Relaxed structures: Fm-3m BaF2(110) on F-43m LuNiSb(110)

3 cells of BaF2(110) on 3 of LuNiSb(110), with [1-1-2] along [1-1-2]; the film is strained by +0.7% and +0.7% in the plane and −0.5% along its normal. The learned potential PET-MAD placed the film on the substrate, for up to three pairs of terminations. DFT then relaxed up to 6 Å on each side of the interface, with the rest of the substrate held and the rest of the film rigid, and the same atoms of each slab alone.

The interface (27 Ba, 54 F, 33 Lu, 33 Ni and 33 Sb atoms), relaxed in r2SCAN+rVV10:
180
Lattice="4.3831 6.1986 0 -8.7661 6.1986 0 0 0 56" pbc="T T F"
Sb -4.384 3.116 6.882
Sb -0.001 3.116 6.882
Sb -4.384 9.315 6.882
Lu 0 0.015 6.968
Lu -4.383 6.213 6.968
Lu 0 6.213 6.968
Ni -2.191 4.602 7.117
Ni 2.192 4.602 7.117
Ni -2.191 10.8 7.117
Lu -2.192 3.095 9.147
Lu -6.575 9.293 9.147
Lu -2.192 9.293 9.147
Ni 0 1.529 9.172
Sb -6.575 6.21 9.158
Sb -2.192 6.21 9.158
Sb 2.191 6.21 9.158
Ni -4.383 7.728 9.172
Ni 0 7.728 9.172
Sb 0 3.094 11.356
Ni -6.575 4.648 11.351
Ni -2.192 4.648 11.351
Ni 2.191 4.648 11.351
Lu -4.383 6.194 11.358
Lu 0 6.194 11.358
Sb -4.383 9.293 11.356
Sb 0 9.293 11.356
Lu -4.383 12.393 11.358
Ni 0 1.55 13.541
Lu -2.192 3.099 13.541
Lu 2.192 3.099 13.541
Sb -6.575 6.199 13.541
Sb -2.192 6.199 13.541
Sb 2.192 6.199 13.541
Ni -4.383 7.748 13.541
Ni 0 7.748 13.541
Lu -2.191 9.298 13.541
Lu 0 0 15.733
Sb -4.383 3.099 15.733
Sb 0 3.099 15.733
Ni -6.575 4.649 15.733
Ni -2.192 4.649 15.733
Ni 2.192 4.649 15.733
Lu -4.383 6.199 15.733
Lu 0 6.199 15.733
Sb -4.383 9.298 15.733
Ni 0 1.55 17.925
Lu -2.192 3.099 17.925
Lu 2.192 3.099 17.925
Sb -6.575 6.199 17.925
Sb -2.192 6.199 17.925
Sb 2.192 6.199 17.925
Ni -4.383 7.748 17.925
Ni 0 7.748 17.925
Lu -2.191 9.298 17.925
Lu 0 0 20.116
Sb -4.383 3.099 20.116
Sb 0 3.099 20.116
Ni -6.575 4.649 20.116
Ni -2.192 4.649 20.116
Ni 2.192 4.649 20.116
Lu -4.383 6.199 20.116
Lu 0 6.199 20.116
Sb -4.383 9.298 20.116
Ni 0 1.55 22.308
Lu -2.192 3.099 22.308
Lu 2.192 3.099 22.308
Sb -6.575 6.199 22.308
Sb -2.192 6.199 22.308
Sb 2.192 6.199 22.308
Ni -4.383 7.748 22.308
Ni 0 7.748 22.308
Lu -2.191 9.298 22.308
Sb 0.014 3.08 24.468
Ni 2.203 4.641 24.479
Ni -2.201 4.658 24.453
Lu -4.401 6.195 24.526
Lu -0.001 6.186 24.482
Sb -4.358 9.28 24.515
Sb -0.031 9.289 24.489
Ni -2.186 10.829 24.529
Lu -4.362 12.37 24.498
Ni 0.016 1.483 26.602
Lu -2.21 3.052 26.579
Sb -2.192 6.18 26.648
Lu -6.524 9.266 26.647
Sb 2.178 6.195 26.673
Ni -4.359 7.68 26.743
Ni -0.021 7.7 26.657
Sb -6.558 6.208 26.824
Lu -2.204 9.289 26.776
Ni -2.149 4.466 28.559
Ni 2.186 4.541 28.641
Sb 0.009 3.053 28.672
Ni -2.203 10.802 28.848
Sb -4.318 3.088 28.916
Lu -0.042 6.152 28.889
Lu 4.22 6.217 28.944
Lu -4.169 6.147 29.096
Sb -4.401 9.314 29.166
F -2.069 6.25 29.957
F 3.852 6.512 31.025
F 0.367 6.171 31.058
F -4.367 6.045 31.248
Ba -1.542 8.023 31.657
Ba 0.338 3.676 31.772
Ba -6.904 5.764 31.825
F -7.318 7.996 32.913
F -1.902 9.954 33.237
F -1.358 3.276 33.619
Ba 2.504 6.851 33.577
F 0.275 8.194 33.574
Ba -3.631 4.648 33.722
F -2.767 7.139 33.734
F -4.256 11.431 33.74
F 1.768 4.41 33.766
Ba -4.909 8.863 33.789
F -5.461 6.358 33.994
F -0.555 1.151 35.804
F -2.019 5.199 35.818
F 0.955 6.307 35.808
Ba -1.266 7.812 35.817
Ba 0.21 3.715 35.861
F -4.907 4.152 35.917
Ba -7.119 5.746 35.858
F -6.386 8.392 35.899
F -3.47 9.349 35.896
F -1.269 3.176 38.026
F 1.665 4.212 38.025
Ba -3.455 4.727 38.025
F -5.64 6.278 38.025
Ba 2.389 6.793 38.025
F -2.73 7.309 38.026
F 0.204 8.344 38.025
Ba -4.916 8.86 38.025
F -4.191 11.441 38.026
F -0.527 1.112 40.191
Ba 0.198 3.694 40.191
F -4.921 4.209 40.191
F -1.988 5.245 40.191
Ba -7.107 5.76 40.191
F 0.923 6.275 40.191
Ba -1.263 7.826 40.191
F -6.382 8.342 40.191
F -3.449 9.377 40.191
F -1.269 3.176 42.357
F 1.665 4.212 42.356
Ba -3.455 4.727 42.357
F -5.64 6.278 42.356
Ba 2.389 6.793 42.357
F -2.73 7.309 42.357
F 0.204 8.344 42.356
Ba -4.916 8.86 42.357
F -4.191 11.441 42.357
F -0.529 1.11 44.543
Ba 0.198 3.694 44.509
F -4.913 4.21 44.544
F -1.99 5.242 44.543
Ba -7.108 5.76 44.509
F 0.931 6.276 44.544
Ba -1.264 7.826 44.509
F -6.374 8.342 44.544
F -3.451 9.375 44.543
F -1.258 3.175 46.694
F 1.656 4.205 46.692
F -5.649 6.271 46.692
F -2.719 7.307 46.694
F 0.195 8.337 46.692
F -4.181 11.44 46.694
Ba -3.454 4.723 46.776
Ba 2.39 6.789 46.776
Ba -4.915 8.855 46.776
Ba 0.199 3.687 48.732
Ba -7.106 5.753 48.732
Ba -1.262 7.82 48.732
F -0.412 1.146 48.818
F -5.035 4.16 48.812
F -1.873 5.278 48.818
F 0.809 6.227 48.812
F -6.496 8.293 48.812
F -3.334 9.411 48.818

The strained slab of Fm-3m BaF2(110) alone (27 Ba and 54 F atoms), relaxed in r2SCAN+rVV10:
81
Lattice="4.3831 6.1986 0 -8.7661 6.1986 0 0 0 30.72" pbc="T T F"
F -0.424 1.096 6.755
Ba 0.196 3.64 6.823
F -5.027 4.118 6.757
F -1.885 5.229 6.753
Ba -7.108 5.707 6.823
F 0.818 6.184 6.757
Ba -1.265 7.772 6.823
F -6.489 8.25 6.755
F -3.345 9.361 6.754
Ba -3.457 4.675 8.791
Ba 2.387 6.741 8.79
Ba -4.917 8.807 8.79
F -1.263 3.126 8.864
F 1.654 4.156 8.865
F -5.651 6.223 8.865
F -2.723 7.258 8.865
F 0.193 8.289 8.866
F -4.183 11.39 8.865
F -0.53 1.061 11.018
Ba 0.196 3.643 11.048
F -4.92 4.158 11.017
F -1.991 5.194 11.018
Ba -7.11 5.709 11.048
F 0.924 6.224 11.018
Ba -1.265 7.775 11.048
F -6.381 8.29 11.018
F -3.452 9.326 11.018
F -1.271 3.126 13.197
F 1.662 4.162 13.197
Ba -3.457 4.677 13.197
F -5.643 6.228 13.197
Ba 2.387 6.743 13.197
F -2.732 7.258 13.197
F 0.201 8.294 13.197
Ba -4.918 8.809 13.197
F -4.193 11.391 13.197
F -0.529 1.062 15.363
Ba 0.195 3.644 15.363
F -4.924 4.159 15.363
F -1.99 5.195 15.363
Ba -7.11 5.71 15.363
F 0.92 6.225 15.363
Ba -1.266 7.776 15.363
F -6.385 8.291 15.363
F -3.451 9.327 15.363
F -1.271 3.126 17.529
F 1.662 4.162 17.528
Ba -3.457 4.677 17.528
F -5.643 6.228 17.528
Ba 2.387 6.743 17.528
F -2.732 7.258 17.529
F 0.201 8.294 17.528
Ba -4.918 8.809 17.528
F -4.193 11.391 17.529
F -0.532 1.06 19.715
Ba 0.195 3.644 19.681
F -4.916 4.159 19.716
F -1.993 5.192 19.715
Ba -7.11 5.71 19.681
F 0.928 6.226 19.716
Ba -1.266 7.776 19.681
F -6.377 8.292 19.716
F -3.454 9.324 19.715
F -1.261 3.125 21.865
F 1.654 4.155 21.864
Ba -3.457 4.673 21.948
F -5.651 6.221 21.864
Ba 2.387 6.739 21.948
F -2.722 7.257 21.865
F 0.193 8.287 21.864
Ba -4.918 8.805 21.948
F -4.183 11.39 21.865
Ba 0.196 3.637 23.904
Ba -7.109 5.703 23.904
Ba -1.265 7.769 23.904
F -0.414 1.096 23.99
F -5.038 4.11 23.984
F -1.876 5.228 23.99
F 0.806 6.176 23.984
F -6.499 8.243 23.984
F -3.337 9.36 23.99
